Relaxed structures: Pm-3m TmIn3(111) on I41/amd SrCu2O2(100)

3 cells of TmIn3(111) on 2 of SrCu2O2(100), with [11-2] along [010]; the film is strained by +1.8% and −2.9% in the plane and +0.5% along its normal. The learned potential PET-MAD placed the film on the substrate, for up to three pairs of terminations. DFT then relaxed up to 6 Å on each side of the interface, with the rest of the substrate held and the rest of the film rigid, and the same atoms of each slab alone.

The interface (56 Cu, 45 In, 56 O, 28 Sr and 15 Tm atoms), relaxed in r2SCAN+rVV10:
200
Lattice="-10.8364 0 0 -5.4182 -9.8326 0 0 0 44.8" pbc="T T F"
Cu -10.839 -9.286 7.028
Cu -5.421 -9.286 7.028
O -10.837 -7.447 7.485
O -5.419 -7.447 7.485
Sr -13.547 -7.497 7.611
Sr -8.129 -7.497 7.611
O -13.551 -5.136 7.622
O -8.133 -5.136 7.622
Sr -10.835 -4.943 7.587
Sr -5.417 -4.943 7.587
Cu -9.472 -1.356 7.553
Cu -6.786 -1.359 7.556
Cu -4.054 -1.356 7.553
Cu -1.367 -1.359 7.556
O -10.837 -2.548 7.73
O -5.418 -2.548 7.73
O -8.128 -0.137 7.733
O -2.71 -0.137 7.733
Cu -8.126 -3.862 8.901
Cu -2.708 -3.862 8.901
Cu -10.836 -8.291 9.195
Cu -5.418 -8.291 9.195
O -8.125 -2.557 10.222
O -2.707 -2.557 10.222
O -10.838 -9.807 10.33
O -5.42 -9.807 10.33
O -13.544 -7.444 10.286
O -8.126 -7.444 10.286
Cu -12.192 -6.188 10.279
Cu -9.481 -6.19 10.278
Cu -6.774 -6.188 10.279
Cu -4.063 -6.19 10.278
O -10.836 -4.943 10.315
O -5.418 -4.943 10.315
Sr -10.838 -2.483 10.278
Sr -5.42 -2.483 10.278
Sr -8.127 -0.075 10.303
Sr -2.709 -0.075 10.303
Cu -8.126 -3.736 11.622
Cu -2.708 -3.736 11.622
Cu -10.835 -8.642 11.72
Cu -5.417 -8.642 11.72
O -13.546 -9.819 13.018
O -8.127 -9.819 13.018
Sr -13.546 -7.374 13.018
O -10.836 -7.361 13.018
Sr -8.127 -7.374 13.018
O -5.418 -7.361 13.018
O -13.546 -4.929 13.018
Sr -10.836 -4.916 13.018
O -8.127 -4.929 13.018
Sr -5.418 -4.916 13.018
O -10.836 -2.471 13.018
O -5.418 -2.471 13.018
Cu -9.482 -1.229 13.018
Cu -6.773 -1.229 13.018
Cu -4.064 -1.229 13.018
Cu -1.355 -1.229 13.018
Cu -10.836 -8.604 14.372
Cu -5.418 -8.604 14.372
Cu -8.127 -3.687 14.372
Cu -2.709 -3.687 14.372
O -13.546 -7.388 15.727
O -8.127 -7.388 15.727
Cu -12.191 -6.145 15.727
Cu -9.482 -6.145 15.727
Cu -6.773 -6.145 15.727
Cu -4.064 -6.145 15.727
O -10.836 -4.903 15.727
O -5.418 -4.903 15.727
Sr -10.836 -2.458 15.727
Sr -5.418 -2.458 15.727
O -8.127 -2.445 15.727
O -2.709 -2.445 15.727
O -10.836 -0.013 15.727
Sr -8.127 0 15.727
O -5.418 -0.013 15.727
Sr -2.709 0 15.727
Cu -10.836 -8.604 17.081
Cu -5.418 -8.604 17.081
Cu -8.127 -3.687 17.081
Cu -2.709 -3.687 17.081
O -13.546 -9.819 18.436
O -8.127 -9.819 18.436
Sr -13.546 -7.374 18.436
O -10.836 -7.361 18.436
Sr -8.127 -7.374 18.436
O -5.418 -7.361 18.436
O -13.546 -4.929 18.436
Sr -10.836 -4.916 18.436
O -8.127 -4.929 18.436
Sr -5.418 -4.916 18.436
O -10.836 -2.471 18.436
O -5.418 -2.471 18.436
Cu -9.482 -1.229 18.436
Cu -6.773 -1.229 18.436
Cu -4.064 -1.229 18.436
Cu -1.355 -1.229 18.436
Cu -10.798 -8.628 19.758
Cu -5.453 -8.626 19.759
Cu -8.126 -3.707 19.787
Cu -2.704 -3.876 19.965
Sr -8.126 -0.033 21.044
O -8.118 -7.456 21.137
O -13.534 -7.373 21.089
Cu -9.481 -6.216 21.133
Cu -6.752 -6.217 21.135
Cu -12.19 -6.12 21.147
Cu -4.045 -6.126 21.145
Sr -10.867 -2.479 21.146
Sr -5.369 -2.483 21.149
O -8.131 -2.447 21.093
O -5.325 -0.033 21.105
O -0.082 -0.03 21.108
O -10.79 -4.937 21.168
O -5.44 -4.94 21.168
Sr -2.705 -0.128 21.194
O -2.698 -2.715 21.41
Cu -10.769 -8.586 22.414
Cu -5.468 -8.579 22.413
Cu -8.102 -3.442 22.61
Cu -2.667 -3.876 22.884
O -8.133 -0.089 23.497
O -11.021 -2.349 23.609
O -5.244 -2.349 23.604
Sr -13.526 -7.531 23.683
O -10.795 -7.322 23.71
O -5.432 -7.311 23.708
Sr -8.115 -7.131 23.752
Cu -6.627 -1.116 23.813
Sr -10.854 -4.816 23.856
Sr -5.306 -4.812 23.861
Cu -9.603 -1.154 23.851
O -8.061 -4.495 24.098
Cu -1.364 -1.058 24.293
O -13.472 -5.075 24.389
Cu -4.041 -1.075 24.377
O -8.084 -9.496 24.471
Cu -10.804 -8.832 25.019
Cu -5.442 -8.794 25.027
Tm -8.029 -3.016 25.569
Tm -13.448 -5.381 26.507
Tm -8.047 -9.152 26.599
In -10.513 -0.857 26.799
In -5.537 -0.872 26.849
In -13.322 -8.815 26.923
In -2.614 -2.349 26.862
In -10.734 -7.173 27.019
In -5.24 -7.2 27.039
In -7.964 -5.847 27.077
In -10.617 -3.991 27.07
In -5.417 -3.96 27.082
In -6.151 -8.933 29.522
In -8.858 -3.958 29.539
In -3.473 -3.973 29.542
In -8.859 -0.705 29.478
In -3.5 -0.721 29.483
In -8.881 -7.313 29.587
In -14.265 -7.245 29.556
In -11.605 -5.609 29.579
In -6.228 -2.342 29.552
Tm -11.592 -2.313 29.672
Tm -11.589 -8.906 29.752
Tm -6.165 -5.659 29.78
Tm -15.191 -8.906 32.269
In -9.773 -8.906 32.269
In -12.482 -7.267 32.269
In -7.064 -7.267 32.269
Tm -9.773 -5.629 32.269
In -4.355 -5.629 32.269
In -12.482 -3.99 32.269
In -7.064 -3.99 32.269
In -9.773 -2.351 32.269
Tm -4.355 -2.351 32.269
In -7.064 -0.712 32.269
In -1.646 -0.712 32.269
Tm -7.945 -8.909 34.879
Tm -13.363 -5.632 34.879
Tm -7.945 -2.354 34.879
In -13.373 -8.909 34.96
In -5.221 -7.299 34.962
In -10.642 -7.24 34.964
In -7.954 -5.632 34.96
In -10.639 -4.021 34.962
In -5.224 -3.963 34.964
In -2.536 -2.354 34.96
In -10.642 -0.685 34.964
In -5.221 -0.744 34.962
Tm -11.49 -8.909 37.515
Tm -6.072 -5.631 37.515
Tm -11.49 -2.354 37.515
In -14.233 -7.318 37.719
In -8.81 -7.228 37.723
In -8.815 -4.04 37.719
In -3.392 -3.95 37.723
In -3.396 -0.763 37.719
In -8.81 -0.672 37.723
In -6.111 -8.909 37.752
In -11.529 -5.631 37.752
In -6.111 -2.353 37.752

The strained slab of Pm-3m TmIn3(111) alone (45 In and 15 Tm atoms), relaxed in r2SCAN+rVV10:
60
Lattice="-10.8364 0 0 -5.4182 -9.8326 0 0 0 24" pbc="T T F"
In -5.255 -7.306 6.534
In -10.689 -7.233 6.546
In -10.673 -4.028 6.534
In -5.271 -3.956 6.545
In -5.255 -0.75 6.534
In -10.689 -0.678 6.546
In -13.4 -8.898 6.56
In -7.981 -5.62 6.559
In -2.564 -2.343 6.56
Tm -8.002 -8.897 6.867
Tm -13.421 -5.619 6.867
Tm -8.003 -2.342 6.867
In -6.097 -8.908 9.332
In -14.273 -7.293 9.344
In -8.855 -7.235 9.336
In -11.515 -5.631 9.332
In -8.854 -4.016 9.344
In -3.437 -3.957 9.336
In -6.097 -2.353 9.332
In -8.855 -0.68 9.336
In -3.436 -0.738 9.344
Tm -11.545 -8.909 9.415
Tm -6.127 -5.632 9.415
Tm -11.545 -2.354 9.415
Tm -15.151 -8.91 12.002
In -9.733 -8.91 12.002
In -12.442 -7.271 12.002
In -7.024 -7.271 12.002
Tm -9.733 -5.633 12.002
In -4.315 -5.633 12.002
In -12.442 -3.994 12.002
In -7.024 -3.994 12.002
In -9.733 -2.355 12.002
Tm -4.315 -2.355 12.002
In -7.024 -0.716 12.002
In -1.606 -0.716 12.002
Tm -7.905 -8.914 14.611
Tm -13.323 -5.636 14.611
Tm -7.905 -2.358 14.611
In -13.332 -8.913 14.693
In -5.18 -7.303 14.695
In -10.602 -7.244 14.697
In -7.914 -5.636 14.693
In -10.599 -4.025 14.695
In -5.183 -3.967 14.697
In -2.496 -2.358 14.693
In -10.602 -0.689 14.697
In -5.18 -0.748 14.695
Tm -11.45 -8.913 17.248
Tm -6.031 -5.635 17.248
Tm -11.45 -2.358 17.248
In -6.071 -8.912 17.485
In -14.193 -7.322 17.451
In -8.77 -7.231 17.456
In -11.489 -5.635 17.485
In -8.774 -4.044 17.451
In -3.352 -3.954 17.456
In -6.071 -2.357 17.485
In -3.356 -0.767 17.451
In -8.77 -0.676 17.456
